Relaxed structures: Im-3m Ta(110) on Imm2 Cu2SnTe3(010)

14 cells of Ta(110) on 4 of Cu2SnTe3(010), with [1-13] along [20-1]; the film is strained by +2.7% and −4.8% in the plane and +1.9% along its normal. The learned potential PET-MAD placed the film on the substrate, for up to three pairs of terminations. DFT then relaxed up to 6 Å on each side of the interface, with the rest of the substrate held and the rest of the film rigid, and the same atoms of each slab alone.

The strained slab of Im-3m Ta(110) alone (Ta70), relaxed in r2SCAN+rVV10:
70
Lattice="8.6988 6.0386 0 -8.6988 6.0386 0 0 0 22.4" pbc="T T F"
Ta -0.299 0.245 6.524
Ta -2.162 2.402 6.524
Ta 0.944 2.833 6.524
Ta 4.051 3.265 6.524
Ta -4.026 4.559 6.524
Ta -0.919 4.99 6.524
Ta 2.187 5.422 6.524
Ta 5.293 5.853 6.524
Ta -5.89 6.715 6.524
Ta -2.784 7.146 6.524
Ta 0.323 7.578 6.524
Ta 3.429 8.01 6.524
Ta -1.541 9.735 6.524
Ta 1.565 10.167 6.524
Ta -0.609 2.617 8.821
Ta 2.497 3.048 8.821
Ta -5.58 4.342 8.821
Ta -2.473 4.774 8.821
Ta 0.633 5.205 8.821
Ta 3.74 5.636 8.821
Ta 6.846 6.067 8.821
Ta -7.444 6.499 8.821
Ta -4.337 6.93 8.821
Ta -1.231 7.361 8.821
Ta 1.876 7.793 8.821
Ta 4.983 8.224 8.821
Ta -3.095 9.518 8.821
Ta 0.012 9.949 8.821
Ta -0.299 0.244 11.201
Ta -2.163 2.401 11.201
Ta 0.944 2.832 11.201
Ta 4.051 3.264 11.201
Ta -4.027 4.558 11.201
Ta -0.92 4.989 11.201
Ta 2.187 5.42 11.201
Ta 5.293 5.852 11.201
Ta -5.891 6.714 11.201
Ta -2.784 7.146 11.201
Ta 0.323 7.577 11.201
Ta 3.429 8.008 11.201
Ta -1.541 9.734 11.201
Ta 1.565 10.165 11.201
Ta -0.61 2.617 13.591
Ta 2.496 3.049 13.591
Ta -5.581 4.343 13.591
Ta -2.474 4.774 13.591
Ta 0.632 5.205 13.591
Ta 3.739 5.636 13.591
Ta 6.846 6.068 13.591
Ta -7.445 6.499 13.591
Ta -4.338 6.93 13.591
Ta -1.232 7.362 13.591
Ta 1.875 7.793 13.591
Ta 4.982 8.224 13.591
Ta -3.096 9.518 13.591
Ta 0.011 9.95 13.591
Ta -0.303 0.241 15.847
Ta -2.167 2.398 15.847
Ta 0.94 2.829 15.847
Ta 4.046 3.261 15.847
Ta -4.031 4.555 15.847
Ta -0.924 4.986 15.847
Ta 2.182 5.417 15.847
Ta 5.289 5.849 15.847
Ta -5.895 6.711 15.847
Ta -2.788 7.143 15.847
Ta 0.318 7.574 15.847
Ta 3.425 8.005 15.847
Ta -1.546 9.731 15.847
Ta 1.561 10.162 15.847
